Relaxed point defects in AcLuS3 (Pnma)

Each is one defect in a periodic cell, named by the atoms that it adds and removes. Nearby atoms may have rearranged, and its site needn't be the most stable one. Unless it was free, the lattice is the bulk crystal's, which may come from another functional.

Sr in place of one Ac atom (Ac15Lu16S48Sr, charge -1), relaxed in r2SCAN:
80
Lattice="8.3112 -8.2128 0 8.3112 8.2128 0 0 0 14.0562" pbc="T T T"
S 5.486 -3.084 0.219
S 13.772 1.025 0.221
S 5.485 5.133 0.22
S 5.512 1.025 0.264
Lu 1.398 1.025 0.73
Lu 9.663 -3.102 0.782
Lu 9.659 1.025 0.779
Lu 9.662 5.152 0.781
S 8.143 -5.155 1.599
S 8.154 -1.035 1.602
S 8.153 3.085 1.602
S 8.144 7.206 1.6
Ac 4.876 -1.026 2.421
Ac 13.194 -1.031 2.426
Ac 4.875 3.071 2.421
Ac 13.193 3.079 2.427
S 2.585 1.026 3.048
S 10.901 -3.075 3.06
S 10.907 1.028 3.05
S 10.9 5.129 3.06
S 6.746 -3.089 3.97
S 6.751 1.023 3.974
S 15.05 1.023 3.975
S 6.744 5.133 3.97
Ac 9.041 -5.136 4.585
Ac 9.033 -1.027 4.59
Ac 9.032 3.079 4.59
Ac 9.04 7.187 4.586
S 3.982 -1.028 5.419
S 12.297 -1.025 5.422
S 3.982 3.079 5.419
S 12.297 3.076 5.423
Lu 5.499 -3.078 6.245
Lu 5.496 1.025 6.245
Lu 5.498 5.13 6.245
Lu 13.814 1.026 6.253
S 9.634 -3.081 6.797
S 1.315 1.024 6.802
S 9.631 1.024 6.809
S 9.635 5.131 6.798
S 6.986 -5.133 7.233
S 6.995 -1.03 7.226
S 15.297 -1.029 7.234
S 6.995 3.081 7.228
Lu 11.115 -5.147 7.818
Lu 2.806 -1.016 7.817
Lu 11.112 -1.031 7.808
Lu 11.113 3.08 7.809
S 4.317 -3.078 8.623
S 12.628 -3.086 8.623
S 4.329 1.026 8.613
S 12.629 1.024 8.629
Ac 7.604 -7.189 9.469
Ac 7.584 -3.08 9.469
Ac 7.549 1.021 9.476
Ac 7.585 5.132 9.469
S 9.836 -5.113 10.061
S 1.526 -1.045 10.061
S 9.876 -1.026 10.083
S 9.873 3.08 10.082
S 5.707 -5.133 11.001
S 5.754 -1.049 10.985
S 14.017 -1.034 11.003
S 5.755 3.095 10.982
Ac 11.738 -3.129 11.623
Ac 3.426 -3.033 11.623
Sr 3.444 1.027 11.59
Ac 11.737 1.028 11.622
S 8.458 -7.189 12.451
S 8.482 -3.087 12.463
S 8.483 1.025 12.456
S 8.481 5.137 12.463
Lu 6.964 -5.143 13.27
Lu 6.959 -1.024 13.27
Lu 15.274 -1.019 13.272
Lu 6.958 3.076 13.269
S 11.146 -1.038 13.837
S 11.145 3.087 13.838
S 11.163 -5.122 13.86
S 2.853 -1.04 13.86

Sr in place of one Ac atom (Ac15Lu16S48Sr, charge +1), relaxed in r2SCAN:
80
Lattice="8.3112 -8.2128 0 8.3112 8.2128 0 0 0 14.0562" pbc="T T T"
S 5.558 -3.13 0.207
S 13.793 1.04 0.243
S 5.12 1.479 0.16
S 5.38 5.177 0.201
Lu 1.376 0.83 0.802
Lu 9.602 1.107 0.76
Lu 9.679 5.132 0.786
Lu 9.526 -2.838 0.924
S 8.38 -5.155 1.516
S 7.956 -0.876 1.552
S 8.068 3.115 1.583
S 8.107 7.116 1.613
Ac 4.822 -1.037 2.469
Ac 13.153 -0.976 2.462
Ac 13.153 3.074 2.452
Ac 4.937 3.181 2.62
S 10.843 1.042 3.048
S 10.884 -3.022 3.075
S 2.609 1.004 3.085
S 10.904 5.115 3.065
S 6.757 -3.101 3.921
S 15.057 1.053 3.941
S 6.723 1.043 3.956
S 6.74 5.175 4.002
Ac 9.046 -5.136 4.586
Ac 9.03 3.093 4.611
Ac 9.032 7.192 4.616
Ac 8.997 -1.003 4.664
S 3.982 -1.05 5.412
S 12.267 -1.002 5.442
S 12.271 3.065 5.428
S 3.958 3.108 5.454
Lu 5.501 -3.106 6.209
Lu 5.483 1.027 6.231
Lu 13.814 1.033 6.229
Lu 5.485 5.166 6.268
S 9.637 -3.07 6.829
S 1.332 1.021 6.814
S 9.612 1.035 6.841
S 9.632 5.126 6.813
S 7.006 -5.142 7.205
S 6.985 -1.032 7.201
S 15.3 -1.014 7.23
S 6.977 3.087 7.217
Lu 11.119 -5.148 7.839
Lu 2.829 -1.046 7.804
Lu 11.117 -1.001 7.843
Lu 11.115 3.079 7.831
S 4.353 -3.102 8.603
S 12.629 -3.064 8.635
S 4.351 1.011 8.588
S 12.655 1.041 8.625
Ac 7.619 -3.107 9.401
Ac 7.605 5.125 9.444
Ac 7.609 -7.194 9.466
Ac 7.545 1.037 9.477
S 1.534 -1.079 10.033
S 9.858 -5.127 10.086
S 9.868 -1.011 10.124
S 9.878 3.062 10.117
S 5.767 -1.098 10.944
S 5.763 -5.145 11.014
S 14.009 -1.024 11.003
S 5.737 3.124 10.957
Sr 3.345 0.908 11.381
Ac 3.462 -3.072 11.589
Ac 11.788 -3.112 11.568
Ac 11.77 1.031 11.6
S 8.531 -7.234 12.481
S 8.652 -3.2 12.512
S 8.287 1.042 12.522
S 8.513 5.221 12.454
Lu 7.052 -1.234 13.124
Lu 6.968 3.261 13.214
Lu 7.029 -5.212 13.288
Lu 15.244 -1.016 13.275
S 11.13 3.081 13.822
S 2.94 -1.105 13.898
S 11.075 -0.986 13.866
S 3.308 2.508 13.89
